Relaxed structures: amorphous Si0.7Lu0.3O1.13N0.48 on 4H-SiC

The learned potential PET-MAD made the insulator by melting and quenching. DFT then relaxed each cell, the stacks only partly.

A periodic stack with two interfaces, and hydrogen caps where the channel is cut (C120H24Lu12N22O53Si148), relaxed in r2SCAN:
379
Lattice="9.2284 5.328 0 -9.2284 5.328 0 0 0 44.3384" pbc="T T T"
Si -1.626 2.66 0.018
Si 1.506 2.687 0.003
Si 4.568 2.665 0.023
Si -1.537 8.039 0.023
Si 6.127 5.349 0.063
Si 1.516 7.989 0.065
Si 4.581 7.966 0.097
Si 3.037 5.318 0.191
C -4.642 4.448 0.523
C -0.041 1.803 0.568
C 3.029 1.758 0.608
C -1.577 4.429 0.635
C 1.475 4.458 0.641
C 7.666 4.47 0.637
C -3.094 7.129 0.604
C -0.024 7.086 0.606
C 1.504 9.762 0.611
C 4.591 4.447 0.672
C 3.049 7.1 0.699
C 6.107 7.107 0.708
Si -0.005 1.78 2.489
Si -4.62 4.445 2.48
Si -1.541 4.437 2.514
Si 1.519 4.441 2.532
Si 4.615 4.439 2.546
Si 7.69 4.446 2.513
Si -6.165 7.091 2.493
Si -3.08 7.109 2.504
Si -0.004 7.097 2.509
Si 1.531 9.771 2.494
Si -3.081 1.778 2.557
Si 3.074 7.105 2.568
C -1.538 0.888 3.142
C 1.538 0.888 3.142
C -6.152 3.552 3.142
C -3.076 3.552 3.142
C 0 3.552 3.142
C 3.076 3.552 3.142
C 6.152 3.552 3.142
C -4.614 6.216 3.142
C -1.538 6.216 3.142
C 1.538 6.216 3.142
C 4.614 6.216 3.142
C 0 8.88 3.142
Si -1.538 0.888 5.036
Si 1.538 0.888 5.036
Si -6.152 3.552 5.036
Si -3.076 3.552 5.036
Si 0 3.552 5.036
Si 3.076 3.552 5.036
Si 6.152 3.552 5.036
Si -4.614 6.216 5.036
Si -1.538 6.216 5.036
Si 1.538 6.216 5.036
Si 4.614 6.216 5.036
Si 0 8.88 5.036
C -3.076 1.776 5.666
C 0 1.776 5.666
C 3.076 1.776 5.666
C -7.69 4.44 5.666
C -4.614 4.44 5.666
C -1.538 4.44 5.666
C 1.538 4.44 5.666
C 4.614 4.44 5.666
C 7.69 4.44 5.666
C -3.076 7.104 5.666
C 0 7.104 5.666
C 3.076 7.104 5.666
Si -3.076 1.776 7.554
Si 0 1.776 7.554
Si 3.076 1.776 7.554
Si -7.69 4.44 7.554
Si -4.614 4.44 7.554
Si -1.538 4.44 7.554
Si 1.538 4.44 7.554
Si 4.614 4.44 7.554
Si 7.69 4.44 7.554
Si -3.076 7.104 7.554
Si 0 7.104 7.554
Si 3.076 7.104 7.554
C 0 0 8.178
C -4.614 2.664 8.178
C -1.538 2.664 8.178
C 1.538 2.664 8.178
C 4.614 2.664 8.178
C -6.152 5.328 8.178
C -3.076 5.328 8.178
C 0 5.328 8.178
C 3.076 5.328 8.178
C 6.152 5.328 8.178
C -1.538 7.992 8.178
C 1.538 7.992 8.178
Si 0 0 10.071
Si -4.614 2.664 10.071
Si -1.538 2.664 10.071
Si 1.538 2.664 10.071
Si 4.614 2.664 10.071
Si -6.152 5.328 10.071
Si -3.076 5.328 10.071
Si 0 5.328 10.071
Si 3.076 5.328 10.071
Si 6.152 5.328 10.071
Si -1.538 7.992 10.071
Si 1.538 7.992 10.071
C -3.076 1.776 10.702
C 0 1.776 10.702
C 3.076 1.776 10.702
C -7.69 4.44 10.702
C -4.614 4.44 10.702
C -1.538 4.44 10.702
C 1.538 4.44 10.702
C 4.614 4.44 10.702
C 7.69 4.44 10.702
C -3.076 7.104 10.702
C 0 7.104 10.702
C 3.076 7.104 10.702
H -3.076 1.776 11.772
H 0 1.776 11.772
H 3.076 1.776 11.772
H -7.69 4.44 11.772
H -4.614 4.44 11.772
H -1.538 4.44 11.772
H 1.538 4.44 11.772
H 4.614 4.44 11.772
H 7.69 4.44 11.772
H -3.076 7.104 11.772
H 0 7.104 11.772
H 3.076 7.104 11.772
H -3.076 1.776 15.632
H 0 1.776 15.632
H 3.076 1.776 15.632
H -7.69 4.44 15.632
H -4.614 4.44 15.632
H -1.538 4.44 15.632
H 1.538 4.44 15.632
H 4.614 4.44 15.632
H 7.69 4.44 15.632
H -3.076 7.104 15.632
H 0 7.104 15.632
H 3.076 7.104 15.632
C -3.076 1.776 16.702
C 0 1.776 16.702
C 3.076 1.776 16.702
C -7.69 4.44 16.702
C -4.614 4.44 16.702
C -1.538 4.44 16.702
C 1.538 4.44 16.702
C 4.614 4.44 16.702
C 7.69 4.44 16.702
C -3.076 7.104 16.702
C 0 7.104 16.702
C 3.076 7.104 16.702
Si 0 0 17.333
Si -4.614 2.664 17.333
Si -1.538 2.664 17.333
Si 1.538 2.664 17.333
Si 4.614 2.664 17.333
Si -6.152 5.328 17.333
Si -3.076 5.328 17.333
Si 0 5.328 17.333
Si 3.076 5.328 17.333
Si 6.152 5.328 17.333
Si -1.538 7.992 17.333
Si 1.538 7.992 17.333
C 0 0 19.227
C -4.614 2.664 19.227
C -1.538 2.664 19.227
C 1.538 2.664 19.227
C 4.614 2.664 19.227
C -6.152 5.328 19.227
C -3.076 5.328 19.227
C 0 5.328 19.227
C 3.076 5.328 19.227
C 6.152 5.328 19.227
C -1.538 7.992 19.227
C 1.538 7.992 19.227
Si -3.076 1.776 19.85
Si 0 1.776 19.85
Si 3.076 1.776 19.85
Si -7.69 4.44 19.85
Si -4.614 4.44 19.85
Si -1.538 4.44 19.85
Si 1.538 4.44 19.85
Si 4.614 4.44 19.85
Si 7.69 4.44 19.85
Si -3.076 7.104 19.85
Si 0 7.104 19.85
Si 3.076 7.104 19.85
C -3.076 1.776 21.738
C 0 1.776 21.738
C 3.076 1.776 21.738
C -7.69 4.44 21.738
C -4.614 4.44 21.738
C -1.538 4.44 21.738
C 1.538 4.44 21.738
C 4.614 4.44 21.738
C 7.69 4.44 21.738
C -3.076 7.104 21.738
C 0 7.104 21.738
C 3.076 7.104 21.738
Si -1.538 0.888 22.369
Si 1.538 0.888 22.369
Si -6.152 3.552 22.369
Si -3.076 3.552 22.369
Si 0 3.552 22.369
Si 3.076 3.552 22.369
Si 6.152 3.552 22.369
Si -4.614 6.216 22.369
Si -1.538 6.216 22.369
Si 1.538 6.216 22.369
Si 4.614 6.216 22.369
Si 0 8.88 22.369
C -1.538 0.888 24.262
C 1.538 0.888 24.262
C -6.152 3.552 24.262
C -3.076 3.552 24.262
C 0 3.552 24.262
C 3.076 3.552 24.262
C 6.152 3.552 24.262
C -4.614 6.216 24.262
C -1.538 6.216 24.262
C 1.538 6.216 24.262
C 4.614 6.216 24.262
C 0 8.88 24.262
Si -1.533 4.444 24.848
Si -3.071 1.776 24.852
Si 0.004 1.758 24.879
Si -7.681 4.441 24.883
Si -4.616 4.444 24.885
Si 1.549 4.436 24.935
Si 4.61 4.449 24.944
Si 7.69 4.441 24.9
Si -6.139 7.106 24.909
Si -3.068 7.102 24.873
Si 0.01 7.095 24.891
Si 3.085 7.092 24.882
C -3.034 1.796 26.702
C -7.653 4.431 26.741
C -1.507 4.444 26.696
C -3.025 7.096 26.744
C 3.122 7.076 26.739
C 0.019 1.716 26.755
C -4.586 4.447 26.777
C -6.09 7.112 26.806
C 0.054 7.076 26.789
C -1.541 9.759 26.801
C 1.563 4.407 26.885
C 4.631 4.47 26.911
Si -4.566 2.661 27.317
Si -1.487 2.668 27.257
Si -3.032 5.316 27.333
Si 1.611 7.985 27.327
Si 1.549 2.589 27.409
Si 0.003 5.283 27.419
Si 6.196 5.411 27.433
Si -4.528 7.994 27.41
Si -1.471 7.978 27.384
Si 0.017 10.563 27.431
Si -6.119 5.319 27.459
Si 3.059 5.358 27.62
O -1.544 2.845 28.891
O 1.419 2.232 29.002
O 1.795 7.915 28.956
N 4.651 7.939 29.047
O -0.216 5.077 29.072
N -2.883 5.393 29.096
O 6.238 5.772 29.055
O -4.143 7.935 29.06
N -1.439 7.898 29.11
N -6.216 5.374 29.169
N 0.161 10.343 29.157
N 2.978 5.612 29.368
Si -7.734 6.024 29.639
Si -2.819 7.045 29.668
Si 3.164 7.296 29.678
Si -1.646 4.264 29.792
Si 5.873 7.144 30.071
Si -0.538 9.003 30.185
Lu -4.752 4.567 30.611
N -2.803 3.309 30.843
Lu 5.126 4.272 30.855
O 7.455 4.364 30.993
Lu 0.887 5.889 31.04
O 3.198 8.091 31.108
O 1.341 0.975 31.221
O 5.223 6.299 31.25
O -3.075 6.958 31.23
O -0.955 4.713 31.308
N 0.331 8.128 31.429
O 3.647 2.574 31.6
Si 2.579 1.497 32.118
Si -2.059 3.847 32.315
O -5.805 5.435 32.442
N 2.076 5.024 32.747
O 5.864 3.907 32.845
Lu 2.036 8.794 32.806
O -1.266 2.618 32.99
Lu -1.162 9.214 33.014
Lu -3.838 7.013 33.217
N -3.016 4.801 33.3
O 1.917 2.176 33.465
O 0.675 10.017 33.743
Si 2.554 3.705 33.764
O 0.035 6.091 34.048
O 7.06 5.641 34.064
O 4.089 3.377 34.173
Si 5.403 4.685 34.236
Si 1.636 5.842 34.216
O 4.506 5.985 34.33
O -1.984 7.54 34.264
Si -1.623 1.812 34.373
N 2.213 7.415 34.639
Si -2.992 4.444 34.981
O -2.786 2.758 35.061
N 1.926 4.451 35.244
Si -0.99 6.646 35.217
Lu -8.015 6.008 35.326
O -0.408 1.874 35.366
O 5.901 4.071 35.676
O -1.783 5.298 35.701
N -4.42 4.583 35.843
Lu 4.418 7.46 35.767
O 2.69 1.965 36.12
Si 1.542 7.778 36.195
N -0.128 7.526 36.433
O 1.854 9.403 36.416
Si 2.351 3.465 36.534
Si 5.372 4.404 37.153
O 2.685 7.159 37.213
O 5.163 5.995 37.301
O 3.782 3.831 37.407
Si -4.309 4.809 37.526
N 0.496 0.427 37.638
O 1.33 3.162 37.86
Si -7.264 4.796 37.933
O -3.159 5.955 38.074
Lu -0.672 9.069 38.14
O 6.44 3.775 38.166
N -5.754 5.413 38.223
N -3.825 3.334 38.273
Si 0.352 1.904 38.495
Lu 3.232 2.145 38.828
O -1.107 2.494 38.819
Lu 4.096 6.997 38.881
O 1.524 9.092 39.088
Si -2.578 3.011 39.4
Si -2.832 6.008 39.641
O 1.298 1.55 39.842
O -4.215 6.822 40.234
N -2.304 4.48 40.303
N 5.975 7.082 40.357
O -0.536 9.302 40.39
N 3.464 3.652 40.487
N -1.584 6.771 40.58
O 2.878 6.829 40.579
O 6.242 3.712 40.95
Lu -7.929 5.033 41.043
Si 4.888 2.907 41.089
Si -1.542 8.369 41.182
Si -1.618 5.36 41.627
Si 2.924 3.662 42.048
Si 6.145 6.98 41.957
Si 2.989 6.945 42.098
O -6.362 5.242 42.58
O -0.284 5.223 42.614
O 0.008 0.065 42.676
O -2.001 2.622 42.735
N 4.331 2.869 42.702
O 1.605 2.988 42.702
O -2.864 5.465 42.711
O 4.479 7.571 42.72
O 2.953 5.344 42.777
O 6.093 5.572 42.776
O 1.788 7.805 42.767
O -1.322 8.13 42.769
Si -6.226 5.317 44.175
Si -0.023 0.014 44.26
Si -0.086 5.311 44.28
Si -3.075 5.354 44.318

A periodic stack with two interfaces, and hydrogen caps where the channel is cut (C120H24Lu12N22O53Si148), relaxed in r2SCAN:
379
Lattice="9.2284 5.328 0 -9.2284 5.328 0 0 0 44.0533" pbc="T T T"
Si -4.567 2.709 0.025
Si -1.559 2.722 0.018
Si 1.552 2.692 0.011
Si 4.585 2.671 0
Si -6.178 5.319 0.015
Si 3.078 5.343 0.039
Si -3.104 5.383 0.002
Si 0.029 5.377 0.006
Si 1.555 8.022 0.06
C -0.012 1.801 0.524
C -3.064 1.782 0.612
C 3.061 1.768 0.629
C 7.666 4.439 0.618
C -7.739 4.476 0.599
C -1.536 4.493 0.6
C 4.606 4.45 0.623
C -3.104 7.126 0.632
C -0.023 7.147 0.597
C -4.617 4.473 0.668
C 1.529 4.458 0.668
C 3.109 7.125 0.654
Si -0.002 1.776 2.48
Si -4.616 4.448 2.53
Si 1.534 4.441 2.53
Si 4.615 4.44 2.515
Si -1.534 4.451 2.51
Si -6.153 7.097 2.517
Si -3.082 7.108 2.518
Si -0.008 7.116 2.505
Si 3.088 7.105 2.529
Si 6.153 7.1 2.515
Si -1.538 9.762 2.497
Si 1.522 9.776 2.499
C -1.538 0.888 3.142
C 1.538 0.888 3.142
C -6.152 3.552 3.142
C -3.076 3.552 3.142
C 0 3.552 3.142
C 3.076 3.552 3.142
C 6.152 3.552 3.142
C -4.614 6.216 3.142
C -1.538 6.216 3.142
C 1.538 6.216 3.142
C 4.614 6.216 3.142
C 0 8.88 3.142
Si -1.538 0.888 5.036
Si 1.538 0.888 5.036
Si -6.152 3.552 5.036
Si -3.076 3.552 5.036
Si 0 3.552 5.036
Si 3.076 3.552 5.036
Si 6.152 3.552 5.036
Si -4.614 6.216 5.036
Si -1.538 6.216 5.036
Si 1.538 6.216 5.036
Si 4.614 6.216 5.036
Si 0 8.88 5.036
C -3.076 1.776 5.666
C 0 1.776 5.666
C 3.076 1.776 5.666
C -7.69 4.44 5.666
C -4.614 4.44 5.666
C -1.538 4.44 5.666
C 1.538 4.44 5.666
C 4.614 4.44 5.666
C 7.69 4.44 5.666
C -3.076 7.104 5.666
C 0 7.104 5.666
C 3.076 7.104 5.666
Si -3.076 1.776 7.554
Si 0 1.776 7.554
Si 3.076 1.776 7.554
Si -7.69 4.44 7.554
Si -4.614 4.44 7.554
Si -1.538 4.44 7.554
Si 1.538 4.44 7.554
Si 4.614 4.44 7.554
Si 7.69 4.44 7.554
Si -3.076 7.104 7.554
Si 0 7.104 7.554
Si 3.076 7.104 7.554
C 0 0 8.178
C -4.614 2.664 8.178
C -1.538 2.664 8.178
C 1.538 2.664 8.178
C 4.614 2.664 8.178
C -6.152 5.328 8.178
C -3.076 5.328 8.178
C 0 5.328 8.178
C 3.076 5.328 8.178
C 6.152 5.328 8.178
C -1.538 7.992 8.178
C 1.538 7.992 8.178
Si 0 0 10.071
Si -4.614 2.664 10.071
Si -1.538 2.664 10.071
Si 1.538 2.664 10.071
Si 4.614 2.664 10.071
Si -6.152 5.328 10.071
Si -3.076 5.328 10.071
Si 0 5.328 10.071
Si 3.076 5.328 10.071
Si 6.152 5.328 10.071
Si -1.538 7.992 10.071
Si 1.538 7.992 10.071
C -3.076 1.776 10.702
C 0 1.776 10.702
C 3.076 1.776 10.702
C -7.69 4.44 10.702
C -4.614 4.44 10.702
C -1.538 4.44 10.702
C 1.538 4.44 10.702
C 4.614 4.44 10.702
C 7.69 4.44 10.702
C -3.076 7.104 10.702
C 0 7.104 10.702
C 3.076 7.104 10.702
H -3.076 1.776 11.772
H 0 1.776 11.772
H 3.076 1.776 11.772
H -7.69 4.44 11.772
H -4.614 4.44 11.772
H -1.538 4.44 11.772
H 1.538 4.44 11.772
H 4.614 4.44 11.772
H 7.69 4.44 11.772
H -3.076 7.104 11.772
H 0 7.104 11.772
H 3.076 7.104 11.772
H -3.076 1.776 15.632
H 0 1.776 15.632
H 3.076 1.776 15.632
H -7.69 4.44 15.632
H -4.614 4.44 15.632
H -1.538 4.44 15.632
H 1.538 4.44 15.632
H 4.614 4.44 15.632
H 7.69 4.44 15.632
H -3.076 7.104 15.632
H 0 7.104 15.632
H 3.076 7.104 15.632
C -3.076 1.776 16.702
C 0 1.776 16.702
C 3.076 1.776 16.702
C -7.69 4.44 16.702
C -4.614 4.44 16.702
C -1.538 4.44 16.702
C 1.538 4.44 16.702
C 4.614 4.44 16.702
C 7.69 4.44 16.702
C -3.076 7.104 16.702
C 0 7.104 16.702
C 3.076 7.104 16.702
Si 0 0 17.333
Si -4.614 2.664 17.333
Si -1.538 2.664 17.333
Si 1.538 2.664 17.333
Si 4.614 2.664 17.333
Si -6.152 5.328 17.333
Si -3.076 5.328 17.333
Si 0 5.328 17.333
Si 3.076 5.328 17.333
Si 6.152 5.328 17.333
Si -1.538 7.992 17.333
Si 1.538 7.992 17.333
C 0 0 19.227
C -4.614 2.664 19.227
C -1.538 2.664 19.227
C 1.538 2.664 19.227
C 4.614 2.664 19.227
C -6.152 5.328 19.227
C -3.076 5.328 19.227
C 0 5.328 19.227
C 3.076 5.328 19.227
C 6.152 5.328 19.227
C -1.538 7.992 19.227
C 1.538 7.992 19.227
Si -3.076 1.776 19.85
Si 0 1.776 19.85
Si 3.076 1.776 19.85
Si -7.69 4.44 19.85
Si -4.614 4.44 19.85
Si -1.538 4.44 19.85
Si 1.538 4.44 19.85
Si 4.614 4.44 19.85
Si 7.69 4.44 19.85
Si -3.076 7.104 19.85
Si 0 7.104 19.85
Si 3.076 7.104 19.85
C -3.076 1.776 21.738
C 0 1.776 21.738
C 3.076 1.776 21.738
C -7.69 4.44 21.738
C -4.614 4.44 21.738
C -1.538 4.44 21.738
C 1.538 4.44 21.738
C 4.614 4.44 21.738
C 7.69 4.44 21.738
C -3.076 7.104 21.738
C 0 7.104 21.738
C 3.076 7.104 21.738
Si -1.538 0.888 22.368
Si 1.538 0.888 22.368
Si -6.152 3.552 22.368
Si -3.076 3.552 22.368
Si 0 3.552 22.368
Si 3.076 3.552 22.368
Si 6.152 3.552 22.368
Si -4.614 6.216 22.368
Si -1.538 6.216 22.368
Si 1.538 6.216 22.368
Si 4.614 6.216 22.368
Si 0 8.88 22.368
C -1.538 0.888 24.262
C 1.538 0.888 24.262
C -6.152 3.552 24.262
C -3.076 3.552 24.262
C 0 3.552 24.262
C 3.076 3.552 24.262
C 6.152 3.552 24.262
C -4.614 6.216 24.262
C -1.538 6.216 24.262
C 1.538 6.216 24.262
C 4.614 6.216 24.262
C 0 8.88 24.262
Si 0.006 1.764 24.858
Si 3.075 1.779 24.917
Si -4.605 4.44 24.904
Si -1.546 4.446 24.915
Si 1.53 4.432 24.906
Si 4.615 4.422 24.887
Si -3.077 7.095 24.913
Si 0.008 7.101 24.904
Si 3.082 7.098 24.903
Si 6.154 7.101 24.863
Si -1.533 9.769 24.857
Si 1.536 9.764 24.911
C 0.011 1.731 26.712
C 6.175 7.079 26.731
C -1.534 9.76 26.725
C -4.59 4.43 26.777
C -1.547 4.436 26.819
C 1.513 4.406 26.795
C 4.628 4.386 26.778
C -6.161 7.095 26.824
C -3.062 7.089 26.832
C 0.025 7.099 26.805
C 3.115 7.062 26.801
C 1.529 9.741 26.835
Si -1.502 2.635 27.292
Si 6.147 5.309 27.313
Si -1.516 7.999 27.329
Si 1.491 2.631 27.425
Si -4.555 2.658 27.374
Si 3.075 5.237 27.39
Si -6.137 5.288 27.435
Si 9.203 5.317 27.387
Si 1.594 7.946 27.448
Si -0.003 5.319 27.478
Si -4.615 7.953 27.469
Si -3.075 5.317 27.551
O -1.352 2.528 28.918
O 1.184 2.503 29.04
O -4.354 2.596 29.005
O 3.147 5.066 28.985
O 6.246 5.2 28.97
O -1.469 8.278 29.011
N -6.061 5.277 29.121
O -0.075 5.439 29.074
O 1.759 7.931 29.096
N 8.968 5.382 29.239
O -4.611 7.728 29.164
N -3.2 5.404 29.319
Si 7.507 4.473 29.706
Si -4.744 6.099 29.777
Si -0.034 1.777 29.91
Lu 3.501 6.7 30.1
Lu -2.753 3.36 30.397
Lu 1.525 9.733 30.352
Lu -0.807 6.704 30.565
O 1.368 1.14 31.089
N -1.006 2.116 31.235
O 6.989 4.086 31.177
N -5.103 6.384 31.458
Lu 4.97 3.258 31.566
O 4.521 5.328 31.642
N 0.195 8.323 31.618
O 2.225 6.563 31.77
O 4.867 7.837 31.756
Si 2.598 1.602 32.022
O -0.159 5.124 32.141
O 2.762 3.201 32.227
O -2.654 4.442 32.285
O -1.946 6.902 32.529
Si 1.497 7.82 32.492
Si 5.111 6.467 32.617
Si -1.056 1.509 32.768
N 2.351 9.274 32.813
Lu 1.71 4.861 33.045
Si -1.551 5.39 33.001
O 6.663 6.237 32.995
O -0.101 0.157 33.074
Lu -4.652 4.625 33.077
Lu -1.5 9.023 33.353
O -6.994 6.378 33.625
O 5.536 3.362 33.67
Si -7.901 4.939 33.759
O -0.666 2.581 33.895
O 1.326 6.968 33.95
O 4.243 6.404 34.025
O -4.105 6.17 34.302
O -4.021 3.438 34.691
N -1.208 5.086 34.653
Si -3.634 7.566 34.865
Si -0.473 3.581 35.142
O 7.424 4.975 35.128
N 0.592 9.241 35.072
N 1.259 3.913 35.23
Si 4.562 7.456 35.239
O -1.978 7.535 35.289
Si 1.254 7.696 35.41
O 2.935 7.965 35.797
Lu 2.393 1.867 35.857
O 0.459 1.008 36.02
Si 8.718 5.051 36.02
O -6.343 5.171 36.024
Si -1.279 6.183 35.975
O -4.535 7.796 36.203
O 3.229 5.249 36.447
N 0.52 6.471 36.387
Si 1.561 4.984 36.519
O -1.074 3.264 36.575
N 5.234 7.042 36.71
Si -6.02 3.967 36.96
O -2.236 5.778 37.226
Si 4.493 5.739 37.369
O -0.965 9.901 37.566
Lu -2.691 3.259 37.831
O -4.675 4.336 37.783
O 2.858 1.843 38.049
Lu -4.149 6.552 38.009
O 2.134 8.562 38.008
N 1.479 4.308 38.103
O 5.541 4.699 38.076
Si 7.088 5.1 38.547
O 3.505 6.288 38.734
O -2.068 1.365 38.796
Si 1.901 2.78 38.939
Si 2.295 5.142 39.325
Si 2.535 7.674 39.288
O 0.669 2.086 39.641
O -3.529 7.003 39.994
O -2.646 3.549 40.147
N 2.827 3.742 40.102
O 7.367 4.569 40.088
N 1.586 6.486 40.11
O 3.223 8.75 40.241
Lu -1.008 1.685 40.678
Si -3.334 7.103 41.58
Si -3.066 3.832 41.665
Si 7.478 4.374 41.724
Si 3.098 3.561 41.768
Si 1.627 6.282 41.822
Si -6.039 3.529 41.857
N 8.819 5.313 42.206
N -1.945 8.062 42.238
N 4.498 2.657 42.299
N -4.475 2.979 42.337
N 2.947 5.232 42.348
N -3.118 5.466 42.293
O 1.774 2.787 42.431
O -1.774 2.95 42.411
O -6.226 5.05 42.423
O 6.191 5.244 42.376
O 0.265 5.585 42.418
N 1.862 7.887 42.402
Si 9.148 5.337 43.894
Si 6.137 5.329 44.032
Si -1.604 8.001 43.988
